Relaxed structures: P42/mnm IrO2(100) on Pnma Pd3B(001)

3 cells of IrO2(100) on 1 of Pd3B(001), with [01-1] along [100]; the film is strained by +0.0% and −1.7% in the plane and +1.2% along its normal. The learned potential PET-MAD placed the film on the substrate, for up to three pairs of terminations. DFT then relaxed up to 6 Å on each side of the interface, with the rest of the substrate held and the rest of the film rigid, and the same atoms of each slab alone.

The interface (10 B, 18 Ir, 36 O and 30 Pd atoms), relaxed in r2SCAN+rVV10:
94
Lattice="5.4737 0 0 0 7.6083 0 0 0 38.4" pbc="T T F"
Pd 2.971 1.903 6.746
Pd 4.433 4.304 6.749
B 0.408 5.708 6.823
Pd 4.435 7.111 6.752
Pd 1.747 4.311 7.38
Pd 1.749 7.102 7.378
Pd 0.22 1.903 7.543
B 3.281 5.708 7.949
B 2.069 1.9 8.567
Pd 5.231 5.704 9.059
Pd 3.689 0.547 9.168
Pd 3.69 3.254 9.167
Pd 0.966 0.536 9.875
Pd 0.965 3.266 9.876
Pd 2.51 5.704 9.941
B 4.867 1.902 10.4
B 0.604 5.707 11.04
Pd 2.945 1.902 11.481
Pd 4.489 4.346 11.565
Pd 4.489 7.066 11.565
Pd 1.755 4.346 12.284
Pd 1.753 7.068 12.284
Pd 0.213 1.904 12.365
B 3.352 5.716 12.815
B 2.126 1.897 13.447
Pd 3.728 3.218 13.94
Pd 5.287 5.687 13.885
Pd 3.695 0.516 14.018
Pd 0.967 0.552 14.694
Pd 1.011 3.241 14.734
Pd 2.554 5.645 14.782
B 4.833 1.91 15.29
B 0.649 5.507 15.864
Pd 4.463 4.218 16.324
Pd 4.592 6.971 16.344
Pd 2.993 1.839 16.369
Pd 1.922 6.995 17.026
Pd 0.137 1.909 17.205
Pd 1.681 4.335 17.258
B 3.45 5.642 17.6
O 2.647 2.63 18.432
O 0.733 0.219 18.568
O 4.209 5.346 18.677
Ir 2.46 0.86 19.33
Ir 4.31 3.337 19.254
Ir 0.614 5.956 19.334
O 4.185 1.535 20.035
O 0.473 4.125 20.091
O 2.277 6.66 20.141
O 1.4 1.589 20.809
O 3.213 4.11 20.782
O 5.019 6.663 20.819
Ir 5.184 0.866 21.576
Ir 1.531 3.409 21.559
Ir 3.351 5.928 21.581
O 3.529 0.124 22.408
O 5.356 2.664 22.396
O 1.706 5.191 22.409
O 0.789 0.127 23.024
O 2.619 2.66 23.007
O 4.449 5.189 23.01
Ir 2.435 0.874 23.843
Ir 4.261 3.407 23.841
Ir 0.61 5.943 23.845
O 4.075 1.622 24.677
O 0.426 4.158 24.677
O 2.251 6.694 24.677
O 1.337 1.624 25.276
O 3.162 4.16 25.276
O 4.986 6.697 25.276
Ir 5.17 0.878 26.109
Ir 1.521 3.414 26.109
Ir 3.345 5.95 26.109
O 3.532 0.121 26.961
O 5.357 2.658 26.961
O 1.708 5.194 26.961
O 0.798 0.124 27.538
O 2.622 2.66 27.538
O 4.447 5.196 27.538
Ir 2.44 0.875 28.391
Ir 4.264 3.411 28.391
Ir 0.615 5.947 28.391
O 4.094 1.616 29.223
O 0.445 4.152 29.223
O 2.269 6.688 29.223
O 1.353 1.626 29.815
O 3.177 4.162 29.815
O 5.002 6.699 29.815
Ir 5.154 0.906 30.657
Ir 1.504 3.443 30.657
Ir 3.329 5.979 30.657
O 0.149 2.49 31.666
O 1.974 5.026 31.666
O 3.798 7.562 31.666

The strained slab of P42/mnm IrO2(100) alone (18 Ir and 36 O atoms), relaxed in r2SCAN+rVV10:
54
Lattice="5.4737 0 0 0 7.6083 0 0 0 26.88" pbc="T T F"
O 0.969 0.057 6.854
O 2.793 2.593 6.855
O 4.618 5.129 6.855
Ir 2.456 0.916 7.765
Ir 4.281 3.453 7.765
Ir 0.632 5.989 7.765
O 4.155 1.617 8.567
O 0.506 4.154 8.567
O 2.331 6.69 8.567
O 1.427 1.597 9.258
O 3.251 4.133 9.258
O 5.076 6.669 9.258
Ir 5.206 0.888 10.028
Ir 1.557 3.424 10.028
Ir 3.381 5.96 10.028
O 3.563 0.142 10.871
O 5.387 2.678 10.871
O 1.738 5.214 10.871
O 0.831 0.136 11.473
O 2.655 2.672 11.473
O 4.48 5.208 11.473
Ir 2.469 0.887 12.309
Ir 4.293 3.423 12.309
Ir 0.644 5.959 12.309
O 4.109 1.636 13.141
O 0.46 4.172 13.141
O 2.284 6.708 13.141
O 1.371 1.639 13.741
O 3.196 4.175 13.741
O 5.02 6.711 13.741
Ir 5.204 0.892 14.573
Ir 1.555 3.428 14.573
Ir 3.379 5.964 14.573
O 3.566 0.136 15.426
O 5.391 2.672 15.426
O 1.742 5.208 15.426
O 0.832 0.138 16.003
O 2.656 2.674 16.003
O 4.481 5.21 16.003
Ir 2.474 0.889 16.856
Ir 4.298 3.425 16.856
Ir 0.649 5.961 16.856
O 4.128 1.63 17.688
O 0.479 4.166 17.688
O 2.303 6.702 17.688
O 1.386 1.641 18.279
O 3.211 4.177 18.279
O 5.035 6.713 18.279
Ir 5.188 0.921 19.122
Ir 1.538 3.457 19.122
Ir 3.363 5.993 19.122
O 0.183 2.504 20.13
O 2.008 5.04 20.13
O 3.832 7.576 20.13
